Relaxed structures from a DFT study of F on O's site in amorphous In-Zn oxide (In:Zn = 1:5)

They can include metastable forms and reference structures, such as a clean host or a free molecule. Learned potentials proposed many of the starting structures, and made any amorphous part.

A periodic cell (FIn12O77Zn60, charge +1), relaxed in r2SCAN:
150
Lattice="12.2896 0 0 0 12.2896 0 0 0 12.2896" pbc="T T T"
Zn 9.556 5.066 0.001
Zn 5.764 0.158 0.088
O 3.869 0.52 0.16
Zn 6.836 3.27 0.218
O 0.791 8.032 0.346
O 0.4 1.477 0.577
O 10.449 6.938 0.618
Zn 11.24 8.797 0.567
O 7.113 1.355 0.691
O 9.241 9.641 0.683
O 9.923 0.621 0.959
Zn 2.385 5.018 0.963
O 6.598 7.356 0.979
O 6.468 10.74 0.987
Zn 7.564 8.992 1.189
O 2.996 3.182 1.302
O 5.798 4.56 1.263
Zn 4.633 7.715 1.26
Zn 2.838 11.652 1.276
O 0.648 5.538 1.651
O 11.728 10.511 1.661
Zn 9.874 11.093 1.768
Zn 11.226 1.606 1.966
O 8.744 5.159 1.979
O 3.308 6.533 2.029
Zn 1.427 7.325 2.009
Zn 1.551 2.139 2.112
Zn 8.202 0.849 2.187
Zn 6.962 5.858 2.19
Zn 4.674 3.443 2.371
Zn 10.174 6.731 2.457
O 4.867 9.005 2.777
Zn 6.032 10.573 2.818
O 11.036 3.162 3.057
O 2.893 11.234 3.09
O 0.368 0.83 3.163
F 7.59 9.135 3.251
Zn 0.148 4.805 3.393
O 1.347 8.655 3.408
Zn 12.064 9.801 3.433
O 9.089 11.722 3.43
O 4.691 1.855 3.513
Zn 3.135 9.324 3.493
O 8.184 2.139 3.614
In 9.26 4.014 3.681
O 10.519 8.544 3.657
O 1.452 3.193 3.777
Zn 3.336 5.971 3.914
O 10.674 5.725 4.011
Zn 4.194 0.036 4.096
O 4.444 4.445 4.179
Zn 5.487 7.91 4.228
Zn 9.26 9.918 4.157
O 6.023 11.756 4.279
Zn 1.389 11.984 4.265
O 6.802 6.472 4.38
Zn 6.492 1.534 4.495
Zn 12.149 2.33 4.529
O 1.507 5.768 4.612
Zn 9.314 0.836 4.828
In 3.191 2.765 4.863
O 3.612 7.75 4.974
Zn 1.638 7.677 5.082
Zn 10.921 7.334 5.177
O 0.099 10.769 5.2
O 2.806 0.641 5.332
In 6.128 4.717 5.482
O 10.897 1.513 5.743
O 8.295 4.115 5.682
O 5.982 9.017 5.845
O 8.625 9.763 5.944
O 7.822 0.661 6.044
O 5.86 2.656 6.033
In 7.705 7.793 6.029
O 11.54 4.167 6.215
In 6.766 11.067 6.209
O 0.184 7.563 6.325
Zn 11.734 12.2 6.389
Zn 9.83 5.054 6.508
O 9.538 6.98 6.529
O 2.263 3.474 6.59
In 0.952 5.261 6.583
Zn 0.543 9.474 6.646
Zn 4.222 8.704 6.693
O 2.566 9.789 6.738
O 5.096 5.635 7.026
Zn 2.747 11.776 6.973
O 4.881 11.803 7.09
In 7.772 2.463 7.218
Zn 5.016 1.409 7.353
Zn 11.101 2.732 7.453
O 1.029 0.517 7.565
Zn 3.657 4.563 7.648
Zn 9.406 10.196 7.69
O 10.618 11.652 7.896
O 7.342 7.322 8.1
O 2.132 5.634 8.226
O 7.481 10.632 8.225
In 1.953 2.26 8.378
O 4.035 2.734 8.429
O 9.49 2.32 8.478
O 9.99 5.027 8.526
O 6.565 1.402 8.649
O 7.09 4.065 8.64
Zn 6.192 5.798 8.612
O 4.768 8.999 8.64
O 0.385 9.804 8.553
Zn 2.343 9.545 8.734
O 0.109 3.183 8.947
In 9.265 6.919 8.889
Zn 6.717 8.973 8.907
Zn 4.744 11.011 8.894
Zn 0.156 11.665 8.965
O 2.854 11.438 9.116
Zn 10.011 0.633 9.235
O 9.834 8.88 9.156
Zn 5.721 2.921 9.518
Zn 7.153 12.111 9.48
Zn 11.617 4.922 9.577
Zn 8.72 3.99 9.743
Zn 11.828 8.607 9.796
Zn 1.832 6.301 10
O 2.38 8.184 10.04
O 12.136 6.712 10.157
Zn 4.273 7.821 10.207
O 11.705 0.531 10.395
O 5.527 6.363 10.4
O 2.144 1.887 10.517
O 5.623 11.512 10.567
O 8.787 12.1 10.556
O 8.619 5.988 10.727
O 7.285 8.956 10.825
Zn 2.813 12.275 10.809
In 9.175 10.015 10.895
In 0.136 2.479 11.038
O 11.298 9.984 11.187
O 5.213 3.185 11.305
O 2.801 5.331 11.399
Zn 7.153 7 11.392
O 11.419 4.3 11.481
O 8.586 3.276 11.571
Zn 4.695 5.056 11.607
Zn 5.694 9.89 11.65
Zn 8.805 1.349 11.806
Zn 2.155 9.064 11.794
Zn 3.494 2.43 11.86
O 4.167 8.789 12.001
O 1.827 11.01 12.044
Zn 12.138 6.169 12.182
In 12.121 11.713 12.215

A periodic cell (FIn12O77Zn60, charge +1), relaxed in HSE06:
150
Lattice="12.2896 0 0 0 12.2896 0 0 0 12.2896" pbc="T T T"
Zn 5.753 0.14 0.102
Zn 6.802 3.206 0.142
O 3.861 0.517 0.172
O 0.791 8.038 0.352
O 0.394 1.469 0.562
O 10.45 6.944 0.633
Zn 11.239 8.805 0.565
O 7.112 1.332 0.686
O 9.236 9.662 0.671
O 6.598 7.369 0.939
O 9.909 0.638 0.978
Zn 2.386 5.027 0.956
O 6.428 10.724 1.002
O 5.772 4.509 1.193
Zn 7.56 9.014 1.18
O 2.997 3.19 1.294
Zn 4.636 7.733 1.275
Zn 2.844 11.625 1.277
O 0.65 5.541 1.651
O 11.733 10.524 1.658
Zn 9.884 11.103 1.766
Zn 7.024 5.774 1.904
Zn 11.241 1.611 1.957
O 8.782 5.123 1.981
O 3.319 6.529 2.03
Zn 1.442 7.323 2.003
Zn 1.554 2.153 2.1
Zn 8.222 0.876 2.191
Zn 4.659 3.459 2.383
Zn 10.183 6.737 2.471
O 4.889 8.973 2.813
Zn 6.03 10.552 2.846
O 0.397 0.831 3.143
O 11.033 3.158 3.064
O 2.926 11.222 3.095
F 7.605 9.133 3.234
Zn 0.148 4.805 3.39
O 1.367 8.654 3.4
Zn 12.076 9.785 3.43
O 9.104 11.715 3.433
O 4.683 1.877 3.533
Zn 3.159 9.316 3.533
O 8.189 2.15 3.619
In 9.274 4.014 3.708
O 10.525 8.55 3.666
O 1.457 3.195 3.772
Zn 3.348 5.978 3.92
O 10.667 5.722 4.02
Zn 4.198 0.058 4.104
O 4.462 4.456 4.193
Zn 9.251 9.912 4.17
Zn 5.514 7.911 4.286
O 6.025 11.768 4.282
Zn 1.412 11.983 4.252
Zn 6.497 1.548 4.501
Zn 12.156 2.306 4.504
O 1.516 5.759 4.615
O 6.824 6.522 4.598
Zn 9.31 0.833 4.829
In 3.182 2.78 4.859
O 3.616 7.754 4.989
Zn 1.641 7.665 5.066
Zn 10.904 7.335 5.194
O 0.121 10.776 5.191
O 2.806 0.658 5.335
In 6.127 4.735 5.523
O 10.911 1.503 5.731
O 8.308 4.105 5.689
O 5.985 9.063 5.888
O 7.82 0.663 6.045
O 5.883 2.674 6.037
O 8.622 9.762 5.955
In 7.709 7.811 6.092
O 11.524 4.189 6.234
In 6.762 11.082 6.216
O 0.193 7.57 6.306
Zn 11.745 12.195 6.387
Zn 9.812 5.072 6.534
O 2.244 3.464 6.578
In 0.943 5.252 6.564
O 9.551 7.001 6.579
Zn 0.551 9.472 6.644
Zn 4.227 8.738 6.703
O 2.565 9.796 6.746
Zn 2.747 11.778 6.973
O 5.072 5.606 7.064
O 4.876 11.81 7.091
In 7.776 2.461 7.213
Zn 5.026 1.415 7.33
Zn 11.101 2.732 7.438
O 1.035 0.518 7.569
Zn 3.619 4.553 7.653
Zn 9.403 10.201 7.699
O 10.627 11.649 7.889
O 7.352 7.329 8.142
O 2.078 5.597 8.225
O 7.481 10.648 8.221
In 1.937 2.258 8.373
O 4.005 2.71 8.406
O 9.489 2.313 8.456
O 9.984 5.033 8.549
O 6.571 1.4 8.63
O 7.087 4.061 8.63
Zn 6.197 5.8 8.614
O 0.378 9.8 8.55
O 4.771 9.015 8.662
Zn 2.332 9.557 8.74
In 9.275 6.921 8.91
Zn 6.719 8.996 8.908
Zn 4.73 11.023 8.895
O 0.102 3.161 8.952
Zn 0.155 11.663 8.959
O 2.846 11.439 9.129
Zn 10.017 0.63 9.222
O 9.821 8.88 9.176
Zn 5.7 2.913 9.469
Zn 7.148 12.116 9.483
Zn 11.616 4.909 9.584
Zn 8.711 3.981 9.728
Zn 11.819 8.61 9.796
Zn 1.815 6.309 9.985
O 2.377 8.183 10.033
O 12.121 6.708 10.165
Zn 4.268 7.832 10.211
O 11.703 0.521 10.404
O 5.514 6.363 10.395
O 2.131 1.886 10.511
O 8.793 12.098 10.544
O 5.62 11.521 10.566
O 8.622 5.995 10.737
O 7.288 8.985 10.828
Zn 2.802 12.28 10.819
In 9.182 10.027 10.898
In 0.132 2.462 11.029
O 11.296 9.991 11.19
O 5.185 3.165 11.253
Zn 7.146 7.034 11.335
O 2.782 5.334 11.389
O 8.577 3.26 11.549
O 11.426 4.278 11.483
Zn 4.669 5.034 11.553
Zn 5.685 9.897 11.643
Zn 8.805 1.335 11.809
Zn 2.153 9.055 11.787
Zn 3.482 2.419 11.86
O 4.163 8.791 12.007
O 1.825 11.004 12.049
Zn 12.133 6.183 12.189
In 12.133 11.703 12.211
Zn 9.587 5.043 12.264

A periodic cell (FIn12O77Zn60, charge -1), relaxed in r2SCAN:
150
Lattice="12.2896 0 0 0 12.2896 0 0 0 12.2896" pbc="T T T"
Zn 6.792 3.17 0.114
Zn 5.718 0.133 0.155
O 3.831 0.53 0.218
O 0.845 8.062 0.363
O 0.353 1.543 0.594
O 10.484 7.135 0.567
Zn 11.309 8.884 0.629
O 7.12 1.301 0.702
O 9.199 9.729 0.698
O 6.637 7.322 0.93
O 9.966 0.594 0.966
Zn 2.346 5.051 0.96
O 6.4 10.72 1.04
O 5.721 4.516 1.063
Zn 7.574 8.968 1.201
O 2.956 3.218 1.318
Zn 4.696 7.683 1.33
Zn 2.808 11.643 1.326
O 8.917 5.027 1.635
O 0.595 5.571 1.65
O 11.761 10.555 1.7
Zn 9.892 11.076 1.849
Zn 7.067 5.694 1.912
Zn 11.178 1.67 2.007
O 3.298 6.534 2.032
Zn 1.427 7.343 2.034
Zn 1.514 2.182 2.128
Zn 8.179 0.774 2.209
Zn 10.191 6.542 2.281
Zn 4.669 3.541 2.379
O 4.967 8.896 2.9
Zn 6.041 10.532 2.896
O 10.91 3.186 3.124
O 2.914 11.208 3.132
O 0.356 0.867 3.175
F 7.651 9.203 3.22
Zn 0.071 4.846 3.409
O 1.4 8.695 3.412
O 4.64 1.895 3.463
Zn 12.111 9.84 3.482
O 9.11 11.728 3.479
O 8.162 2.073 3.611
In 9.049 4.061 3.63
Zn 3.22 9.299 3.551
O 7.207 5.104 3.705
O 10.579 8.675 3.742
O 1.373 3.248 3.778
Zn 3.338 6.034 3.941
O 10.586 5.777 3.959
Zn 4.193 0.079 4.087
O 4.349 4.456 4.187
Zn 9.255 9.938 4.269
O 6.025 11.821 4.275
Zn 1.387 12.026 4.274
Zn 6.453 1.574 4.438
Zn 5.598 7.928 4.474
Zn 12.077 2.416 4.569
O 1.473 5.822 4.591
Zn 9.306 0.889 4.842
In 3.136 2.801 4.832
O 3.612 7.773 5.031
Zn 1.62 7.722 5.092
Zn 10.855 7.371 5.154
O 0.137 10.81 5.244
O 2.8 0.681 5.329
In 6.172 4.692 5.412
O 10.895 1.517 5.787
O 8.41 3.955 5.844
O 5.854 2.634 5.996
In 7.634 7.704 6.009
O 5.857 9.257 5.96
O 8.566 9.718 6.017
O 7.868 0.626 6.1
O 11.579 4.171 6.183
O 0.159 7.578 6.321
In 6.755 11.129 6.264
Zn 11.728 12.213 6.42
Zn 9.85 5.056 6.479
O 2.233 3.499 6.582
In 0.952 5.31 6.57
O 9.566 6.981 6.591
Zn 4.173 8.825 6.748
Zn 0.505 9.479 6.685
O 2.51 9.83 6.788
O 5.125 5.578 6.977
Zn 2.735 11.806 6.986
O 4.818 11.848 7.145
In 7.788 2.437 7.219
Zn 5.003 1.447 7.317
Zn 11.078 2.777 7.458
O 1.036 0.526 7.589
Zn 3.652 4.576 7.599
Zn 9.387 10.173 7.716
O 10.635 11.613 7.921
O 7.335 7.342 8.14
O 2.147 5.673 8.21
O 7.485 10.665 8.288
In 1.95 2.279 8.375
O 4.011 2.754 8.402
O 9.511 2.292 8.507
O 10.04 5 8.516
O 6.555 1.393 8.635
O 7.073 4.06 8.635
Zn 6.195 5.797 8.574
O 0.382 9.793 8.597
O 4.746 9.041 8.721
In 9.278 6.902 8.845
Zn 2.336 9.55 8.786
O 0.12 3.204 8.945
Zn 6.706 8.999 8.896
Zn 4.716 11.055 8.945
Zn 0.179 11.66 8.994
Zn 10.012 0.602 9.238
O 9.844 8.863 9.194
O 2.814 11.441 9.183
Zn 5.706 2.927 9.471
Zn 7.136 12.134 9.528
Zn 11.657 4.953 9.561
Zn 8.736 3.941 9.657
Zn 11.814 8.62 9.851
Zn 1.865 6.305 10.005
O 2.407 8.186 10.085
O 12.172 6.724 10.17
Zn 4.3 7.817 10.257
O 11.71 0.544 10.402
O 5.52 6.329 10.386
O 2.131 1.896 10.526
O 5.608 11.524 10.617
O 8.795 12.068 10.559
O 8.643 5.947 10.678
O 7.28 8.946 10.834
Zn 2.787 0.002 10.862
In 9.177 9.992 10.916
In 0.129 2.489 11.025
O 5.16 3.09 11.242
O 11.305 10.025 11.216
Zn 7.182 6.975 11.335
O 8.533 3.152 11.448
O 2.792 5.292 11.389
O 11.42 4.31 11.456
Zn 4.697 5.009 11.6
Zn 5.711 9.875 11.671
Zn 8.816 1.278 11.824
Zn 2.203 9.092 11.832
Zn 3.457 2.441 11.896
Zn 9.578 4.858 12.124
O 4.19 8.772 12.068
O 1.796 11.034 12.09
Zn 12.102 6.244 12.177
In 12.081 11.771 12.254

A periodic cell (FIn12O77Zn60, charge -1), relaxed in HSE06:
150
Lattice="12.2896 0 0 0 12.2896 0 0 0 12.2896" pbc="T T T"
Zn 6.775 3.155 0.101
Zn 5.717 0.12 0.162
O 3.831 0.532 0.221
O 0.847 8.072 0.366
O 0.347 1.525 0.581
O 10.489 7.148 0.583
Zn 11.311 8.893 0.629
O 7.109 1.299 0.704
O 9.194 9.747 0.686
O 6.649 7.317 0.934
O 9.932 0.618 0.988
Zn 2.351 5.062 0.95
O 6.378 10.708 1.048
O 5.718 4.505 1.056
Zn 7.576 8.975 1.2
O 2.952 3.225 1.311
Zn 4.71 7.697 1.335
Zn 2.816 11.631 1.32
O 8.921 5.016 1.641
O 0.599 5.574 1.646
O 11.764 10.573 1.696
Zn 9.897 11.088 1.841
Zn 7.066 5.671 1.908
Zn 11.187 1.669 1.998
O 3.306 6.538 2.031
Zn 1.439 7.344 2.025
Zn 1.508 2.199 2.118
Zn 8.205 0.81 2.208
Zn 10.176 6.523 2.28
Zn 4.658 3.552 2.385
O 4.969 8.891 2.912
Zn 6.046 10.521 2.912
O 10.899 3.183 3.122
O 2.93 11.209 3.128
O 0.37 0.874 3.165
F 7.66 9.203 3.214
Zn 0.067 4.848 3.404
O 1.409 8.695 3.406
O 4.627 1.908 3.478
Zn 12.115 9.833 3.482
O 9.124 11.726 3.481
O 8.162 2.079 3.624
In 9.047 4.061 3.642
Zn 3.226 9.3 3.57
O 7.198 5.069 3.703
O 1.368 3.25 3.777
O 10.581 8.691 3.758
Zn 3.337 6.035 3.938
O 10.581 5.773 3.962
Zn 4.191 0.093 4.092
O 4.339 4.455 4.199
Zn 9.247 9.943 4.281
O 6.022 11.828 4.277
Zn 1.402 12.032 4.264
Zn 6.452 1.573 4.444
Zn 12.068 2.399 4.545
Zn 5.605 7.933 4.492
O 1.475 5.815 4.595
In 3.121 2.806 4.825
Zn 9.295 0.882 4.851
O 3.614 7.77 5.035
Zn 1.623 7.711 5.078
Zn 10.853 7.372 5.157
O 0.158 10.82 5.241
O 2.799 0.692 5.333
In 6.171 4.687 5.408
O 10.902 1.51 5.784
O 8.418 3.954 5.85
O 5.87 2.641 5.998
In 7.646 7.703 6.016
O 5.85 9.285 5.958
O 8.558 9.717 6.026
O 7.86 0.625 6.111
O 11.577 4.189 6.204
O 0.168 7.586 6.306
In 6.749 11.135 6.269
Zn 11.741 12.215 6.423
Zn 9.845 5.066 6.494
O 2.228 3.487 6.575
In 0.956 5.299 6.557
O 9.57 6.991 6.606
Zn 0.514 9.479 6.685
Zn 4.18 8.836 6.75
O 2.514 9.83 6.796
O 5.132 5.553 6.973
Zn 2.739 11.805 6.988
In 7.788 2.441 7.216
O 4.817 11.859 7.152
Zn 5.016 1.455 7.313
Zn 11.08 2.778 7.451
O 1.047 0.532 7.6
Zn 3.646 4.568 7.585
Zn 9.38 10.175 7.723
O 10.642 11.609 7.916
O 7.346 7.346 8.143
O 2.132 5.654 8.194
O 7.479 10.671 8.285
In 1.942 2.286 8.376
O 3.994 2.744 8.394
O 9.509 2.289 8.493
O 10.033 5.012 8.53
O 6.562 1.398 8.63
O 7.068 4.056 8.632
Zn 6.207 5.799 8.562
O 0.378 9.787 8.598
O 4.756 9.045 8.728
Zn 2.329 9.555 8.789
In 9.271 6.903 8.854
Zn 6.714 9.002 8.896
Zn 4.708 11.052 8.944
O 0.12 3.192 8.953
Zn 0.18 11.657 8.989
Zn 10.016 0.599 9.229
O 9.834 8.857 9.209
O 2.813 11.436 9.194
Zn 5.694 2.923 9.455
Zn 7.132 12.135 9.526
Zn 8.725 3.939 9.65
Zn 11.637 4.94 9.581
Zn 11.806 8.615 9.85
Zn 1.862 6.305 9.987
O 2.414 8.179 10.074
O 12.173 6.714 10.177
Zn 4.306 7.821 10.256
O 11.711 0.534 10.41
O 5.525 6.33 10.376
O 2.122 1.899 10.524
O 8.799 12.066 10.55
O 5.609 11.527 10.615
O 8.646 5.952 10.682
O 7.289 8.953 10.837
Zn 2.785 0.01 10.866
In 9.18 9.998 10.919
In 0.126 2.472 11.02
O 5.151 3.095 11.226
O 11.301 10.028 11.217
Zn 7.18 6.98 11.333
O 8.523 3.147 11.439
O 2.796 5.303 11.383
O 11.418 4.279 11.462
Zn 4.698 5.008 11.582
Zn 5.717 9.878 11.665
Zn 8.797 1.269 11.824
Zn 2.212 9.077 11.822
Zn 3.456 2.441 11.894
Zn 9.566 4.831 12.123
O 4.198 8.769 12.064
O 1.802 11.027 12.088
Zn 12.093 6.255 12.184
In 12.102 11.755 12.245
